Relaxed crystal structures

Ta6SiC3 (P21/m), relaxed in r2SCAN:
{"group": "P2_1/m", "cell": {"a": 9.466, "b": 3.204, "c": 9.47, "beta": 109.28}, "sites": [["Ta", "2e", 0.0187, 0.25, 0.3799], ["Ta", "2e", 0.1164, 0.25, 0.9415], ["Ta", "2e", 0.3588, 0.25, 0.5271], ["Ta", "2e", 0.58, 0.25, 0.9181], ["Ta", "2e", 0.7067, 0.25, 0.2481], ["Ta", "2e", 0.7921, 0.25, 0.747], ["Si", "2e", 0.4415, 0.25, 0.2993], ["C", "2e", 0.0512, 0.25, 0.148], ["C", "2e", 0.3447, 0.25, 0.9176], ["C", "2e", 0.8264, 0.25, 0.5045]]}

Nb6GeC3 (P21/m), relaxed in r2SCAN:
{"group": "P2_1/m", "cell": {"a": 9.511, "b": 3.242, "c": 9.555, "beta": 108.76}, "sites": [["Nb", "2e", 0.0177, 0.25, 0.3813], ["Nb", "2e", 0.1147, 0.25, 0.9439], ["Nb", "2e", 0.3484, 0.25, 0.5285], ["Nb", "2e", 0.5799, 0.25, 0.9203], ["Nb", "2e", 0.7083, 0.25, 0.2452], ["Nb", "2e", 0.798, 0.25, 0.7475], ["Ge", "2e", 0.4419, 0.25, 0.3029], ["C", "2e", 0.048, 0.25, 0.1488], ["C", "2e", 0.344, 0.25, 0.918], ["C", "2e", 0.8308, 0.25, 0.5073]]}

Nb6SiC3 (P21/m), relaxed in r2SCAN:
{"group": "P2_1/m", "cell": {"a": 9.474, "b": 3.238, "c": 9.514, "beta": 109.47}, "sites": [["Nb", "2e", 0.0204, 0.25, 0.3836], ["Nb", "2e", 0.1152, 0.25, 0.945], ["Nb", "2e", 0.3603, 0.25, 0.5305], ["Nb", "2e", 0.5783, 0.25, 0.9176], ["Nb", "2e", 0.7075, 0.25, 0.2472], ["Nb", "2e", 0.7936, 0.25, 0.7447], ["Si", "2e", 0.4394, 0.25, 0.2988], ["C", "2e", 0.0488, 0.25, 0.1496], ["C", "2e", 0.3428, 0.25, 0.9167], ["C", "2e", 0.8255, 0.25, 0.5058]]}

V6GeC3 (P21/m), relaxed in r2SCAN:
{"group": "P2_1/m", "cell": {"a": 8.731, "b": 3, "c": 8.84, "beta": 107.82}, "sites": [["V", "2e", 0.0085, 0.25, 0.3792], ["V", "2e", 0.1157, 0.25, 0.9495], ["V", "2e", 0.3322, 0.25, 0.5331], ["V", "2e", 0.5817, 0.25, 0.9241], ["V", "2e", 0.7077, 0.25, 0.2454], ["V", "2e", 0.809, 0.25, 0.7475], ["Ge", "2e", 0.4373, 0.25, 0.3054], ["C", "2e", 0.0392, 0.25, 0.1506], ["C", "2e", 0.3432, 0.25, 0.9179], ["C", "2e", 0.8405, 0.25, 0.5115]]}

Nb6GeC3 (P21/m), relaxed in r2SCAN:
{"group": "P2_1/m", "cell": {"a": 9.43, "b": 3.125, "c": 9.935, "beta": 103.04}, "sites": [["Nb", "2e", -0.0269, 0.25, 0.3639], ["Nb", "2e", 0.1187, 0.25, 0.9465], ["Nb", "2e", 0.284, 0.25, 0.5175], ["Nb", "2e", 0.5889, 0.25, 0.9156], ["Nb", "2e", 0.6834, 0.25, 0.2183], ["Nb", "2e", 0.8136, 0.25, 0.761], ["Ge", "2e", 0.4453, 0.25, 0.3242], ["C", "2e", 0.0379, 0.25, 0.1457], ["C", "2e", 0.3563, 0.25, 0.9313], ["C", "2e", 0.8744, 0.25, 0.5566]]}

V6SiC3 (P21/m), relaxed in PBEsol:
{"group": "P2_1/m", "cell": {"a": 8.653, "b": 2.963, "c": 8.744, "beta": 108.61}, "sites": [["V", "2e", 0.0115, 0.25, 0.3826], ["V", "2e", 0.1171, 0.25, 0.9519], ["V", "2e", 0.3469, 0.25, 0.5328], ["V", "2e", 0.5795, 0.25, 0.921], ["V", "2e", 0.7055, 0.25, 0.2461], ["V", "2e", 0.8055, 0.25, 0.744], ["Si", "2e", 0.4337, 0.25, 0.3], ["C", "2e", 0.039, 0.25, 0.1522], ["C", "2e", 0.3423, 0.25, 0.917], ["C", "2e", 0.8329, 0.25, 0.507]]}
